Relaxed structures from a DFT study of the reaction Si2H6(g) + H* → SiH3* + SiH4(g) (exchange with a surface group; the molecule's Si atom gives one of its own H atoms to the leaving group, and takes the surface's) at a surface Si atom on H-covered Si(001)-2×1, strained by −1.5% in its plane

They can include metastable forms and reference structures, such as a clean host or a free molecule. Learned potentials proposed many of the starting structures, and made any amorphous part.

A slab (H54Si114), relaxed in r2SCAN+rVV10 with the first 64 atoms held:
168
Lattice="15.1441 0 0 0 15.1441 0 0 0 27.5" pbc="T T F"
H 1.893 0.771 6
H 5.679 0.771 6
H 9.465 0.771 6
H 13.251 0.771 6
H 1.893 3.015 6
H 5.679 3.015 6
H 9.465 3.015 6
H 13.251 3.015 6
H 1.893 4.557 6
H 5.679 4.557 6
H 9.465 4.557 6
H 13.251 4.557 6
H 1.893 6.801 6
H 5.679 6.801 6
H 9.465 6.801 6
H 13.251 6.801 6
H 1.893 8.343 6
H 5.679 8.343 6
H 9.465 8.343 6
H 13.251 8.343 6
H 1.893 10.587 6
H 5.679 10.587 6
H 9.465 10.587 6
H 13.251 10.587 6
H 1.893 12.129 6
H 5.679 12.129 6
H 9.465 12.129 6
H 13.251 12.129 6
H 1.893 14.373 6
H 5.679 14.373 6
H 9.465 14.373 6
H 13.251 14.373 6
Si 1.893 1.893 6.98
Si 5.679 1.893 6.98
Si 9.465 1.893 6.98
Si 13.251 1.893 6.98
Si 1.893 5.679 6.98
Si 5.679 5.679 6.98
Si 9.465 5.679 6.98
Si 13.251 5.679 6.98
Si 1.893 9.465 6.98
Si 5.679 9.465 6.98
Si 9.465 9.465 6.98
Si 13.251 9.465 6.98
Si 1.893 13.251 6.98
Si 5.679 13.251 6.98
Si 9.465 13.251 6.98
Si 13.251 13.251 6.98
Si 0 1.893 8.354
Si 3.786 1.893 8.354
Si 7.572 1.893 8.354
Si 11.358 1.893 8.354
Si 0 5.679 8.354
Si 3.786 5.679 8.354
Si 7.572 5.679 8.354
Si 11.358 5.679 8.354
Si 0 9.465 8.354
Si 3.786 9.465 8.354
Si 7.572 9.465 8.354
Si 11.358 9.465 8.354
Si 0 13.251 8.354
Si 3.786 13.251 8.354
Si 7.572 13.251 8.354
Si 11.358 13.251 8.354
Si 3.821 -0.001 9.727
Si 7.538 0 9.727
Si 11.389 0.001 9.723
Si 15.114 0.001 9.723
Si 3.819 3.786 9.726
Si 7.539 3.786 9.726
Si 11.39 3.786 9.725
Si 15.112 3.786 9.725
Si 3.821 7.572 9.727
Si 7.538 7.573 9.727
Si 11.388 7.571 9.723
Si 15.114 7.571 9.723
Si 3.82 11.358 9.728
Si 7.538 11.358 9.728
Si 11.388 11.358 9.725
Si 15.114 11.358 9.725
Si 1.894 0 11.019
Si 9.464 0 11.019
Si 1.893 3.786 11.019
Si 9.465 3.786 11.019
Si 1.894 7.572 11.019
Si 9.464 7.572 11.019
Si 1.895 11.358 11.023
Si 9.463 11.358 11.023
Si 13.251 0.006 11.168
Si 5.679 3.786 11.18
Si 13.251 3.786 11.174
Si 5.679 7.576 11.185
Si 13.251 7.566 11.168
Si 5.679 11.358 11.185
Si 13.251 11.358 11.172
Si 5.679 15.14 11.185
Si 1.893 1.893 12.354
Si 9.465 1.893 12.354
Si 1.893 5.679 12.354
Si 9.465 5.679 12.354
Si 1.895 9.463 12.356
Si 9.463 9.463 12.356
Si 1.895 13.253 12.356
Si 9.463 13.253 12.356
Si 5.679 1.892 12.594
Si 13.251 1.894 12.586
Si 5.679 5.68 12.594
Si 13.251 5.678 12.586
Si 5.679 9.469 12.605
Si 13.251 9.458 12.574
Si 5.679 13.247 12.605
Si 13.251 13.258 12.574
Si 0.09 9.457 13.841
Si 11.268 9.457 13.841
Si 0.09 13.259 13.841
Si 11.268 13.259 13.841
Si 0.098 1.894 13.85
Si 3.685 1.892 13.855
Si 7.674 1.893 13.855
Si 11.261 1.894 13.85
Si 0.097 5.678 13.851
Si 3.685 5.679 13.855
Si 7.674 5.68 13.855
Si 11.26 5.678 13.85
Si 3.682 9.463 13.866
Si 7.676 9.464 13.867
Si 3.682 13.253 13.867
Si 7.676 13.253 13.866
Si 0.684 0.001 15.093
Si 3.085 0.004 15.102
Si 8.273 0.004 15.102
Si 10.674 0.001 15.093
Si 0.69 3.786 15.094
Si 3.091 3.786 15.096
Si 8.267 3.786 15.096
Si 10.669 3.786 15.094
Si 0.684 7.571 15.093
Si 3.085 7.568 15.102
Si 8.273 7.568 15.102
Si 10.674 7.571 15.093
Si 0.653 11.358 15.076
Si 3.045 11.357 15.084
Si 8.313 11.359 15.084
Si 10.705 11.358 15.076
H 5.676 13.058 16.447
H 0.121 -0.001 16.475
H 3.634 0.016 16.489
H 7.724 0.013 16.489
H 11.237 -0.001 16.476
H 0.13 3.785 16.478
H 3.647 3.786 16.481
H 7.711 3.786 16.481
H 11.228 3.787 16.478
H 0.121 7.573 16.476
H 3.635 7.56 16.489
H 7.723 7.557 16.489
H 11.237 7.574 16.476
H 5.677 9.654 16.472
H 0.101 11.357 16.463
H 3.531 11.356 16.496
H 7.826 11.36 16.495
H 11.257 11.359 16.463
Si 5.675 12.541 17.842
Si 5.69 10.192 17.859
H 6.909 9.682 18.539
H 4.462 13.062 18.525
H 6.876 13.078 18.534
H 4.496 9.665 18.57

A slab (H54Si114), relaxed in r2SCAN+rVV10 with the first 64 atoms held:
168
Lattice="15.1441 0 0 0 15.1441 0 0 0 27.5" pbc="T T F"
H 1.893 0.771 6
H 5.679 0.771 6
H 9.465 0.771 6
H 13.251 0.771 6
H 1.893 3.015 6
H 5.679 3.015 6
H 9.465 3.015 6
H 13.251 3.015 6
H 1.893 4.557 6
H 5.679 4.557 6
H 9.465 4.557 6
H 13.251 4.557 6
H 1.893 6.801 6
H 5.679 6.801 6
H 9.465 6.801 6
H 13.251 6.801 6
H 1.893 8.343 6
H 5.679 8.343 6
H 9.465 8.343 6
H 13.251 8.343 6
H 1.893 10.587 6
H 5.679 10.587 6
H 9.465 10.587 6
H 13.251 10.587 6
H 1.893 12.129 6
H 5.679 12.129 6
H 9.465 12.129 6
H 13.251 12.129 6
H 1.893 14.373 6
H 5.679 14.373 6
H 9.465 14.373 6
H 13.251 14.373 6
Si 1.893 1.893 6.98
Si 5.679 1.893 6.98
Si 9.465 1.893 6.98
Si 13.251 1.893 6.98
Si 1.893 5.679 6.98
Si 5.679 5.679 6.98
Si 9.465 5.679 6.98
Si 13.251 5.679 6.98
Si 1.893 9.465 6.98
Si 5.679 9.465 6.98
Si 9.465 9.465 6.98
Si 13.251 9.465 6.98
Si 1.893 13.251 6.98
Si 5.679 13.251 6.98
Si 9.465 13.251 6.98
Si 13.251 13.251 6.98
Si 0 1.893 8.354
Si 3.786 1.893 8.354
Si 7.572 1.893 8.354
Si 11.358 1.893 8.354
Si 0 5.679 8.354
Si 3.786 5.679 8.354
Si 7.572 5.679 8.354
Si 11.358 5.679 8.354
Si 0 9.465 8.354
Si 3.786 9.465 8.354
Si 7.572 9.465 8.354
Si 11.358 9.465 8.354
Si 0 13.251 8.354
Si 3.786 13.251 8.354
Si 7.572 13.251 8.354
Si 11.358 13.251 8.354
Si 3.818 0 9.725
Si 7.538 -0.001 9.723
Si 11.391 0 9.725
Si 15.112 0 9.725
Si 3.818 3.787 9.727
Si 7.541 3.787 9.726
Si 11.391 3.787 9.727
Si 15.112 3.787 9.727
Si 3.818 7.572 9.726
Si 7.541 7.571 9.726
Si 11.391 7.571 9.727
Si 15.112 7.571 9.727
Si 3.818 11.358 9.725
Si 7.537 11.359 9.723
Si 11.391 11.358 9.725
Si 15.113 11.358 9.725
Si 1.893 0 11.02
Si 1.892 3.787 11.022
Si 9.466 3.789 11.023
Si 1.893 7.571 11.022
Si 9.466 7.568 11.022
Si 1.893 11.358 11.02
Si 9.463 11.361 11.015
Si 9.463 15.141 11.015
Si 13.252 0 11.177
Si 5.679 3.787 11.177
Si 13.252 3.788 11.18
Si 5.68 7.572 11.177
Si 13.252 7.569 11.18
Si 5.678 11.359 11.176
Si 13.252 11.359 11.175
Si 5.678 15.143 11.175
Si 9.46 1.89 12.346
Si 9.46 9.468 12.345
Si 1.892 1.893 12.355
Si 1.891 5.68 12.36
Si 9.471 5.679 12.367
Si 1.893 9.465 12.354
Si 1.893 13.251 12.354
Si 9.464 13.251 12.354
Si 5.678 1.891 12.586
Si 13.254 1.893 12.588
Si 5.682 5.68 12.591
Si 13.252 5.678 12.6
Si 5.679 9.466 12.588
Si 13.255 9.466 12.586
Si 5.679 13.251 12.59
Si 13.252 13.251 12.59
Si 7.669 1.89 13.847
Si 11.256 1.887 13.838
Si 7.671 9.466 13.849
Si 11.257 9.472 13.834
Si 0.101 1.893 13.856
Si 3.688 1.891 13.851
Si 0.1 5.679 13.866
Si 3.69 5.68 13.853
Si 7.672 5.681 13.86
Si 11.264 5.678 13.875
Si 0.1 9.465 13.854
Si 3.687 9.466 13.852
Si 0.099 13.251 13.854
Si 3.687 13.251 13.853
Si 7.671 13.25 13.854
Si 11.259 13.251 13.853
Si 0.693 0 15.097
Si 3.095 0 15.095
Si 8.264 0.001 15.093
Si 10.666 0.001 15.091
Si 0.703 3.783 15.099
Si 3.103 3.785 15.093
Si 8.257 3.78 15.094
Si 10.655 3.768 15.088
Si 0.697 7.576 15.1
Si 3.098 7.574 15.096
Si 8.264 7.578 15.098
Si 10.663 7.59 15.084
Si 0.693 11.358 15.095
Si 3.095 11.358 15.095
Si 8.266 11.356 15.094
Si 10.667 11.356 15.091
H 0.136 -0.001 16.482
H 3.653 0 16.479
H 7.708 0.003 16.478
H 11.226 0.009 16.475
H 11.203 3.706 16.473
H 0.164 3.772 16.49
H 3.661 3.784 16.477
H 7.703 3.77 16.48
H 0.147 7.587 16.488
H 3.658 7.575 16.479
H 7.712 7.588 16.485
H 11.233 7.649 16.461
H 7.712 11.35 16.481
H 11.228 11.349 16.474
H 0.136 11.357 16.48
H 3.653 11.358 16.48
H 13.162 5.706 16.636
H 9.764 5.646 17.763
Si 12.941 5.376 18.07
H 13.143 3.916 18.255
Si 10.793 5.988 18.781
H 13.962 6.096 18.877
H 10.719 7.447 19.052
H 10.468 5.259 20.035

A slab (H54Si114), relaxed in r2SCAN+rVV10 with the first 64 atoms held:
168
Lattice="15.1441 0 0 0 15.1441 0 0 0 27.5" pbc="T T F"
H 1.893 0.771 6
H 5.679 0.771 6
H 9.465 0.771 6
H 13.251 0.771 6
H 1.893 3.015 6
H 5.679 3.015 6
H 9.465 3.015 6
H 13.251 3.015 6
H 1.893 4.557 6
H 5.679 4.557 6
H 9.465 4.557 6
H 13.251 4.557 6
H 1.893 6.801 6
H 5.679 6.801 6
H 9.465 6.801 6
H 13.251 6.801 6
H 1.893 8.343 6
H 5.679 8.343 6
H 9.465 8.343 6
H 13.251 8.343 6
H 1.893 10.587 6
H 5.679 10.587 6
H 9.465 10.587 6
H 13.251 10.587 6
H 1.893 12.129 6
H 5.679 12.129 6
H 9.465 12.129 6
H 13.251 12.129 6
H 1.893 14.373 6
H 5.679 14.373 6
H 9.465 14.373 6
H 13.251 14.373 6
Si 1.893 1.893 6.98
Si 5.679 1.893 6.98
Si 9.465 1.893 6.98
Si 13.251 1.893 6.98
Si 1.893 5.679 6.98
Si 5.679 5.679 6.98
Si 9.465 5.679 6.98
Si 13.251 5.679 6.98
Si 1.893 9.465 6.98
Si 5.679 9.465 6.98
Si 9.465 9.465 6.98
Si 13.251 9.465 6.98
Si 1.893 13.251 6.98
Si 5.679 13.251 6.98
Si 9.465 13.251 6.98
Si 13.251 13.251 6.98
Si 0 1.893 8.354
Si 3.786 1.893 8.354
Si 7.572 1.893 8.354
Si 11.358 1.893 8.354
Si 0 5.679 8.354
Si 3.786 5.679 8.354
Si 7.572 5.679 8.354
Si 11.358 5.679 8.354
Si 0 9.465 8.354
Si 3.786 9.465 8.354
Si 7.572 9.465 8.354
Si 11.358 9.465 8.354
Si 0 13.251 8.354
Si 3.786 13.251 8.354
Si 7.572 13.251 8.354
Si 11.358 13.251 8.354
Si 3.818 0 9.726
Si 7.54 0 9.726
Si 11.391 0 9.726
Si 15.112 0 9.726
Si 3.818 3.786 9.725
Si 7.539 3.786 9.725
Si 11.391 3.786 9.725
Si 15.111 3.786 9.726
Si 3.818 7.572 9.726
Si 7.54 7.572 9.726
Si 11.39 7.572 9.726
Si 15.111 7.572 9.726
Si 3.817 11.358 9.725
Si 7.539 11.358 9.725
Si 11.391 11.358 9.725
Si 15.111 11.358 9.726
Si 1.893 0 11.02
Si 9.466 0 11.019
Si 1.893 3.786 11.02
Si 9.466 3.785 11.018
Si 1.893 7.572 11.02
Si 9.465 7.572 11.021
Si 1.893 11.358 11.02
Si 9.466 11.36 11.018
Si 5.679 0 11.177
Si 13.251 0 11.178
Si 5.678 3.785 11.176
Si 13.251 3.786 11.178
Si 5.679 7.572 11.177
Si 13.25 7.572 11.179
Si 5.678 11.359 11.176
Si 13.251 11.358 11.178
Si 1.893 1.893 12.355
Si 9.466 1.893 12.353
Si 1.892 5.679 12.355
Si 9.466 5.676 12.354
Si 1.893 9.465 12.355
Si 9.466 9.468 12.353
Si 1.893 13.251 12.355
Si 9.465 13.251 12.354
Si 5.679 1.893 12.589
Si 13.251 1.893 12.591
Si 5.677 5.678 12.588
Si 13.25 5.679 12.592
Si 5.677 9.466 12.588
Si 13.25 9.465 12.592
Si 5.679 13.251 12.59
Si 13.251 13.251 12.591
Si 7.67 5.672 13.85
Si 7.67 9.472 13.848
Si 0.1 1.893 13.854
Si 3.687 1.893 13.853
Si 7.672 1.893 13.851
Si 11.258 1.894 13.854
Si 0.099 5.679 13.855
Si 3.686 5.679 13.854
Si 11.257 5.678 13.856
Si 0.099 9.465 13.854
Si 3.686 9.465 13.854
Si 11.257 9.466 13.855
Si 0.099 13.251 13.854
Si 3.687 13.251 13.853
Si 7.672 13.251 13.852
Si 11.258 13.25 13.854
Si 0.692 0 15.095
Si 3.094 0 15.095
Si 8.263 0 15.094
Si 10.665 0 15.095
Si 0.693 3.786 15.096
Si 3.094 3.786 15.096
Si 8.263 3.783 15.099
Si 10.665 3.785 15.1
Si 0.693 7.572 15.096
Si 3.095 7.572 15.096
Si 8.262 7.573 15.076
Si 10.666 7.573 15.097
Si 0.693 11.358 15.096
Si 3.094 11.358 15.096
Si 8.263 11.36 15.099
Si 10.665 11.359 15.1
H 7.667 7.576 16.446
H 0.135 0 16.48
H 3.651 0.001 16.48
H 7.705 0.001 16.478
H 11.222 0 16.48
H 0.135 3.785 16.481
H 3.652 3.787 16.48
H 7.698 3.775 16.479
H 11.226 3.781 16.483
H 0.136 7.572 16.481
H 3.654 7.573 16.48
H 11.231 7.574 16.477
H 0.135 11.358 16.481
H 3.652 11.358 16.48
H 7.699 11.363 16.48
H 11.226 11.362 16.483
H 9.518 5.845 17.786
H 9.526 9.263 17.855
H 7.255 5.85 18.605
H 7.263 9.233 18.675
Si 8.627 6.359 18.859
Si 8.632 8.708 18.906
H 9.099 5.808 20.155
H 9.107 9.202 20.225

A slab (H50Si113), relaxed in r2SCAN+rVV10 with the first 64 atoms held:
163
Lattice="15.1441 0 0 0 15.1441 0 0 0 27.5" pbc="T T F"
H 1.893 0.771 6
H 5.679 0.771 6
H 9.465 0.771 6
H 13.251 0.771 6
H 1.893 3.015 6
H 5.679 3.015 6
H 9.465 3.015 6
H 13.251 3.015 6
H 1.893 4.557 6
H 5.679 4.557 6
H 9.465 4.557 6
H 13.251 4.557 6
H 1.893 6.801 6
H 5.679 6.801 6
H 9.465 6.801 6
H 13.251 6.801 6
H 1.893 8.343 6
H 5.679 8.343 6
H 9.465 8.343 6
H 13.251 8.343 6
H 1.893 10.587 6
H 5.679 10.587 6
H 9.465 10.587 6
H 13.251 10.587 6
H 1.893 12.129 6
H 5.679 12.129 6
H 9.465 12.129 6
H 13.251 12.129 6
H 1.893 14.373 6
H 5.679 14.373 6
H 9.465 14.373 6
H 13.251 14.373 6
Si 1.893 1.893 6.98
Si 5.679 1.893 6.98
Si 9.465 1.893 6.98
Si 13.251 1.893 6.98
Si 1.893 5.679 6.98
Si 5.679 5.679 6.98
Si 9.465 5.679 6.98
Si 13.251 5.679 6.98
Si 1.893 9.465 6.98
Si 5.679 9.465 6.98
Si 9.465 9.465 6.98
Si 13.251 9.465 6.98
Si 1.893 13.251 6.98
Si 5.679 13.251 6.98
Si 9.465 13.251 6.98
Si 13.251 13.251 6.98
Si 0 1.893 8.354
Si 3.786 1.893 8.354
Si 7.572 1.893 8.354
Si 11.358 1.893 8.354
Si 0 5.679 8.354
Si 3.786 5.679 8.354
Si 7.572 5.679 8.354
Si 11.358 5.679 8.354
Si 0 9.465 8.354
Si 3.786 9.465 8.354
Si 7.572 9.465 8.354
Si 11.358 9.465 8.354
Si 0 13.251 8.354
Si 3.786 13.251 8.354
Si 7.572 13.251 8.354
Si 11.358 13.251 8.354
Si 3.818 0 9.726
Si 7.539 0 9.726
Si 11.39 0 9.726
Si 15.111 0 9.726
Si 3.819 3.786 9.726
Si 7.539 3.786 9.726
Si 11.39 3.786 9.725
Si 15.112 3.786 9.725
Si 3.818 7.572 9.726
Si 7.539 7.572 9.726
Si 11.39 7.572 9.726
Si 15.112 7.572 9.726
Si 3.819 11.358 9.726
Si 7.539 11.358 9.726
Si 11.392 11.359 9.724
Si 15.113 11.358 9.726
Si 1.893 0 11.02
Si 9.465 0 11.02
Si 1.893 3.786 11.02
Si 9.464 3.786 11.019
Si 1.893 7.572 11.021
Si 9.465 7.572 11.02
Si 1.894 11.357 11.021
Si 9.467 11.362 11.016
Si 5.678 0 11.177
Si 13.251 0 11.178
Si 5.679 3.787 11.179
Si 13.251 3.784 11.176
Si 5.678 7.572 11.178
Si 13.25 7.572 11.177
Si 5.679 11.357 11.179
Si 13.251 11.359 11.176
Si 9.469 9.469 12.349
Si 1.893 1.893 12.355
Si 9.465 1.894 12.354
Si 1.892 5.678 12.354
Si 9.462 5.678 12.355
Si 1.895 9.465 12.356
Si 1.893 13.251 12.355
Si 9.465 13.252 12.354
Si 5.678 1.893 12.59
Si 13.251 1.893 12.59
Si 5.678 5.68 12.593
Si 13.249 5.677 12.587
Si 5.678 9.463 12.593
Si 13.251 9.467 12.588
Si 5.678 13.251 12.59
Si 13.251 13.251 12.591
Si 7.678 9.465 13.845
Si 0.099 1.893 13.854
Si 3.686 1.893 13.854
Si 7.671 1.893 13.852
Si 11.258 1.893 13.853
Si 0.096 5.677 13.851
Si 3.684 5.68 13.855
Si 7.671 5.681 13.857
Si 11.258 5.675 13.851
Si 0.098 9.466 13.851
Si 3.687 9.463 13.859
Si 11.258 9.468 13.851
Si 0.099 13.251 13.853
Si 3.686 13.251 13.854
Si 7.671 13.251 13.853
Si 11.258 13.251 13.854
Si 0.692 0 15.095
Si 3.093 0 15.096
Si 8.264 0 15.095
Si 10.665 0 15.095
Si 0.691 3.786 15.096
Si 3.093 3.786 15.096
Si 8.262 3.785 15.097
Si 10.665 3.785 15.097
Si 0.683 7.571 15.091
Si 3.082 7.57 15.097
Si 8.263 7.576 15.104
Si 10.665 7.571 15.086
Si 0.691 11.358 15.096
Si 3.094 11.358 15.097
Si 8.262 11.357 15.094
Si 10.664 11.358 15.097
H 0.134 -0.001 16.48
H 3.65 0 16.481
H 7.706 0 16.48
H 11.222 0.001 16.48
H 0.133 3.786 16.48
H 3.653 3.789 16.481
H 7.705 3.778 16.482
H 11.224 3.786 16.481
H 0.126 7.571 16.476
H 3.621 7.566 16.488
H 11.221 7.572 16.472
H 0.133 11.357 16.48
H 3.649 11.361 16.483
H 7.701 11.356 16.477
H 11.221 11.358 16.482
Si 7.441 7.678 17.288
H 5.991 8.004 17.285
H 7.639 6.382 17.987
H 8.165 8.739 18.036
